Relaxed structures from a DFT study of HfI4 adsorbed on Ru(0001), with a quarter layer of O in hcp hollows (2×2)

They can include metastable forms and reference structures, such as a clean host or a free molecule. Learned potentials proposed many of the starting structures, and made any amorphous part.

A slab (HfI4O4Ru64), relaxed in r2SCAN+rVV10 with the first 32 atoms held:
73
Lattice="10.788 0 0 -5.394 9.3427 0 0 0 28" pbc="T T F"
Ru 0 1.557 5
Ru 2.697 1.557 5
Ru 5.394 1.557 5
Ru 8.091 1.557 5
Ru -1.349 3.893 5
Ru 1.349 3.893 5
Ru 4.045 3.893 5
Ru 6.743 3.893 5
Ru -2.697 6.229 5
Ru 0 6.229 5
Ru 2.697 6.229 5
Ru 5.394 6.229 5
Ru -4.045 8.564 5
Ru -1.349 8.564 5
Ru 1.349 8.564 5
Ru 4.045 8.564 5
Ru 1.349 0.779 7.126
Ru 4.045 0.779 7.126
Ru 6.743 0.779 7.126
Ru 9.44 0.779 7.126
Ru 0 3.114 7.126
Ru 2.697 3.114 7.126
Ru 5.394 3.114 7.126
Ru 8.091 3.114 7.126
Ru -1.349 5.45 7.126
Ru 1.349 5.45 7.126
Ru 4.045 5.45 7.126
Ru 6.743 5.45 7.126
Ru -2.697 7.786 7.126
Ru 0 7.786 7.126
Ru 2.697 7.786 7.126
Ru 5.394 7.786 7.126
Ru 0.021 1.55 9.236
Ru 5.394 1.548 9.214
Ru 8.086 1.536 9.237
Ru -1.355 3.919 9.204
Ru -2.692 6.231 9.234
Ru 2.697 6.228 9.228
Ru -4.022 8.566 9.243
Ru 2.702 1.546 9.272
Ru 1.359 3.909 9.274
Ru 4.06 3.885 9.29
Ru 6.725 3.894 9.278
Ru 0.012 6.193 9.287
Ru 5.397 6.204 9.271
Ru -1.364 8.575 9.262
Ru 1.381 8.563 9.268
Ru 4.03 8.565 9.254
Ru -0.032 3.106 11.245
Ru 3.993 0.723 11.338
Ru 6.812 0.714 11.338
Ru 9.389 0.802 11.298
Ru 8.139 3.075 11.269
Ru 6.646 5.394 11.345
Ru 0.008 7.801 11.273
Ru 5.398 7.812 11.283
Ru -2.671 7.862 11.335
Ru 2.701 7.892 11.341
Ru 1.404 0.747 11.364
Ru 2.682 3.077 11.37
Ru 5.411 3.189 11.36
Ru -1.297 5.436 11.38
Ru 1.305 5.445 11.399
Ru 4.144 5.407 11.353
O 5.436 1.518 12.484
O -2.787 6.231 12.468
O 2.807 6.282 12.48
O -1.359 2.371 12.863
I -4.529 8.749 13.75
Hf 0.363 2.273 13.798
I -0.037 5.288 13.822
I 3.107 3.062 14.104
I -0.417 2.153 16.418

A slab (O4Ru64), relaxed in r2SCAN+rVV10 with the first 32 atoms held:
68
Lattice="10.788 0 0 -5.394 9.3427 0 0 0 24" pbc="T T F"
Ru 0 1.557 5
Ru 2.697 1.557 5
Ru 5.394 1.557 5
Ru 8.091 1.557 5
Ru -1.349 3.893 5
Ru 1.349 3.893 5
Ru 4.045 3.893 5
Ru 6.743 3.893 5
Ru -2.697 6.229 5
Ru 0 6.229 5
Ru 2.697 6.229 5
Ru 5.394 6.229 5
Ru -4.045 8.564 5
Ru -1.349 8.564 5
Ru 1.349 8.564 5
Ru 4.045 8.564 5
Ru 1.349 0.779 7.126
Ru 4.045 0.779 7.126
Ru 6.743 0.779 7.126
Ru 9.44 0.779 7.126
Ru 0 3.114 7.126
Ru 2.697 3.114 7.126
Ru 5.394 3.114 7.126
Ru 8.091 3.114 7.126
Ru -1.349 5.45 7.126
Ru 1.349 5.45 7.126
Ru 4.045 5.45 7.126
Ru 6.743 5.45 7.126
Ru -2.697 7.786 7.126
Ru 0 7.786 7.126
Ru 2.697 7.786 7.126
Ru 5.394 7.786 7.126
Ru -0.006 1.563 9.225
Ru 5.401 1.557 9.211
Ru 1.333 3.895 9.217
Ru -2.691 6.224 9.209
Ru 1.363 8.577 9.246
Ru 2.706 1.545 9.289
Ru 8.093 1.529 9.273
Ru -1.314 3.893 9.284
Ru 4.066 3.887 9.26
Ru 6.721 3.904 9.27
Ru 0.011 6.204 9.267
Ru 2.691 6.225 9.26
Ru 5.415 6.215 9.252
Ru -4.026 8.559 9.272
Ru -1.366 8.574 9.273
Ru 4.034 8.578 9.252
Ru 2.735 3.131 11.34
Ru 8.108 3.112 11.273
Ru -1.312 5.427 11.339
Ru 4.115 5.461 11.29
Ru 0.05 7.753 11.274
Ru 2.682 7.8 11.3
Ru 5.352 7.761 11.27
Ru 1.419 0.706 11.367
Ru 3.966 0.744 11.365
Ru 6.823 0.731 11.359
Ru 9.367 0.738 11.358
Ru -0.045 3.149 11.404
Ru 5.382 3.204 11.358
Ru 6.667 5.398 11.361
Ru 1.34 5.536 11.365
Ru -2.69 7.876 11.369
O 0.007 1.452 12.527
O 5.401 1.556 12.486
O 1.424 3.954 12.543
O -2.707 6.231 12.494

A slab (HfI4O4Ru64), relaxed in rev-vdW-DF2 with the first 32 atoms held:
73
Lattice="10.8452 0 0 -5.4226 9.3922 0 0 0 28.1484" pbc="T T F"
Ru 0 1.565 5.027
Ru 2.711 1.565 5.027
Ru 5.423 1.565 5.027
Ru 8.134 1.565 5.027
Ru -1.356 3.914 5.027
Ru 1.356 3.914 5.027
Ru 4.066 3.914 5.027
Ru 6.779 3.914 5.027
Ru -2.711 6.262 5.027
Ru 0 6.262 5.027
Ru 2.711 6.262 5.027
Ru 5.423 6.262 5.027
Ru -4.066 8.609 5.027
Ru -1.356 8.609 5.027
Ru 1.356 8.609 5.027
Ru 4.066 8.609 5.027
Ru 1.356 0.783 7.164
Ru 4.066 0.783 7.164
Ru 6.779 0.783 7.164
Ru 9.49 0.783 7.164
Ru 0 3.131 7.164
Ru 2.711 3.131 7.164
Ru 5.423 3.131 7.164
Ru 8.134 3.131 7.164
Ru -1.356 5.479 7.164
Ru 1.356 5.479 7.164
Ru 4.066 5.479 7.164
Ru 6.779 5.479 7.164
Ru -2.711 7.827 7.164
Ru 0 7.827 7.164
Ru 2.711 7.827 7.164
Ru 5.423 7.827 7.164
Ru 8.138 1.543 9.309
Ru 0.002 1.563 9.273
Ru 2.721 1.552 9.337
Ru 5.433 1.558 9.285
Ru -1.343 3.927 9.303
Ru 1.345 3.903 9.256
Ru 4.081 3.9 9.3
Ru 6.757 3.924 9.32
Ru -2.707 6.259 9.276
Ru -0.006 6.257 9.298
Ru 2.714 6.268 9.305
Ru 5.44 6.258 9.289
Ru -4.042 8.623 9.329
Ru -1.362 8.617 9.33
Ru 1.378 8.611 9.31
Ru 4.061 8.622 9.293
Ru 8.144 3.121 11.324
Ru 1.325 5.412 11.341
Ru 4.119 5.469 11.345
Ru 1.454 0.744 11.418
Ru 3.994 0.736 11.426
Ru 6.854 0.75 11.393
Ru 9.413 0.774 11.42
Ru -0.035 3.215 11.374
Ru 2.67 3.2 11.365
Ru 5.425 3.161 11.431
Ru -1.288 5.423 11.391
Ru 6.752 5.467 11.416
Ru 0.033 7.802 11.382
Ru 5.404 7.838 11.354
Ru -2.705 7.92 11.418
Ru 2.734 7.86 11.418
O 0.054 1.613 12.536
O 5.428 1.48 12.567
O -2.656 6.294 12.557
O 1.9 4.273 13.088
I 5.311 4.704 13.732
Hf 2.426 5.97 13.843
I 4.183 8.377 13.787
I 0.089 7.593 14.123
I 2.605 5.496 16.548

A slab (HfI4O4Ru64), relaxed in vdW-DF2 with the first 32 atoms held:
73
Lattice="11.1785 0 0 -5.5893 9.6809 0 0 0 29.0136" pbc="T T F"
Ru 0 1.613 5.181
Ru 2.795 1.613 5.181
Ru 5.589 1.613 5.181
Ru 8.384 1.613 5.181
Ru -1.398 4.034 5.181
Ru 1.398 4.034 5.181
Ru 4.191 4.034 5.181
Ru 6.987 4.034 5.181
Ru -2.795 6.455 5.181
Ru 0 6.455 5.181
Ru 2.795 6.455 5.181
Ru 5.589 6.455 5.181
Ru -4.191 8.874 5.181
Ru -1.398 8.874 5.181
Ru 1.398 8.874 5.181
Ru 4.191 8.874 5.181
Ru 1.398 0.807 7.384
Ru 4.191 0.807 7.384
Ru 6.987 0.807 7.384
Ru 9.782 0.807 7.384
Ru 0 3.227 7.384
Ru 2.795 3.227 7.384
Ru 5.589 3.227 7.384
Ru 8.384 3.227 7.384
Ru -1.398 5.647 7.384
Ru 1.398 5.647 7.384
Ru 4.191 5.647 7.384
Ru 6.987 5.647 7.384
Ru -2.795 8.068 7.384
Ru 0 8.068 7.384
Ru 2.795 8.068 7.384
Ru 5.589 8.068 7.384
Ru 0.002 1.611 9.544
Ru 1.381 4.027 9.546
Ru 2.803 1.598 9.634
Ru 5.6 1.609 9.567
Ru 8.388 1.585 9.595
Ru 4.208 4.018 9.581
Ru 6.958 4.046 9.603
Ru -1.378 4.051 9.59
Ru -2.792 6.447 9.559
Ru -0.004 6.448 9.592
Ru 2.799 6.46 9.602
Ru 5.609 6.451 9.572
Ru -4.167 8.889 9.625
Ru -1.405 8.881 9.625
Ru 1.421 8.873 9.604
Ru 4.184 8.888 9.581
Ru 7.087 0.761 11.743
Ru 8.392 3.219 11.658
Ru -0.041 3.318 11.723
Ru 2.751 3.298 11.702
Ru -1.308 5.576 11.743
Ru 1.365 5.577 11.697
Ru 4.262 5.63 11.684
Ru 0.039 8.037 11.732
Ru 5.558 8.078 11.7
Ru 4.104 0.749 11.778
Ru 1.505 0.761 11.776
Ru 9.688 0.791 11.755
Ru 5.593 3.274 11.778
Ru 6.949 5.625 11.755
Ru 2.823 8.111 11.758
Ru -2.788 8.177 11.772
O 5.601 1.522 12.894
O 0.036 1.649 12.876
O -2.742 6.479 12.886
O 2.013 4.463 13.521
I 5.485 4.768 14.281
Hf 2.563 6.088 14.405
I 4.367 8.555 14.37
I 0.162 7.76 14.619
I 2.575 5.464 17.125

A slab (O4Ru64), relaxed in vdW-DF2 with the first 32 atoms held:
68
Lattice="11.1785 0 0 -5.5893 9.6809 0 0 0 29.0136" pbc="T T F"
Ru 0 1.613 5.181
Ru 2.795 1.613 5.181
Ru 5.589 1.613 5.181
Ru 8.384 1.613 5.181
Ru -1.398 4.034 5.181
Ru 1.398 4.034 5.181
Ru 4.191 4.034 5.181
Ru 6.987 4.034 5.181
Ru -2.795 6.455 5.181
Ru 0 6.455 5.181
Ru 2.795 6.455 5.181
Ru 5.589 6.455 5.181
Ru -4.191 8.874 5.181
Ru -1.398 8.874 5.181
Ru 1.398 8.874 5.181
Ru 4.191 8.874 5.181
Ru 1.398 0.807 7.384
Ru 4.191 0.807 7.384
Ru 6.987 0.807 7.384
Ru 9.782 0.807 7.384
Ru 0 3.227 7.384
Ru 2.795 3.227 7.384
Ru 5.589 3.227 7.384
Ru 8.384 3.227 7.384
Ru -1.398 5.647 7.384
Ru 1.398 5.647 7.384
Ru 4.191 5.647 7.384
Ru 6.987 5.647 7.384
Ru -2.795 8.068 7.384
Ru 0 8.068 7.384
Ru 2.795 8.068 7.384
Ru 5.589 8.068 7.384
Ru 5.594 1.614 9.537
Ru 1.381 4.034 9.544
Ru -2.787 6.45 9.535
Ru -0.007 1.622 9.554
Ru 2.802 1.6 9.632
Ru 8.383 1.579 9.611
Ru -1.358 4.036 9.621
Ru 4.211 4.025 9.595
Ru 6.959 4.046 9.607
Ru 0.011 6.425 9.603
Ru 5.612 6.439 9.584
Ru 2.786 6.45 9.597
Ru -4.171 8.871 9.61
Ru -1.419 8.887 9.612
Ru 1.412 8.889 9.579
Ru 4.177 8.891 9.584
Ru 8.403 3.224 11.673
Ru 4.272 5.661 11.695
Ru 0.056 8.031 11.679
Ru 5.537 8.039 11.671
Ru 2.778 8.082 11.706
Ru 1.478 0.721 11.786
Ru 7.081 0.747 11.778
Ru 4.098 0.768 11.784
Ru 9.692 0.756 11.775
Ru 2.845 3.243 11.756
Ru -0.068 3.267 11.826
Ru 5.571 3.333 11.775
Ru -1.351 5.616 11.752
Ru 6.897 5.586 11.777
Ru 1.389 5.759 11.781
Ru -2.787 8.171 11.784
O 0.006 1.488 12.943
O 5.598 1.612 12.893
O 1.478 4.107 12.948
O -2.808 6.457 12.902
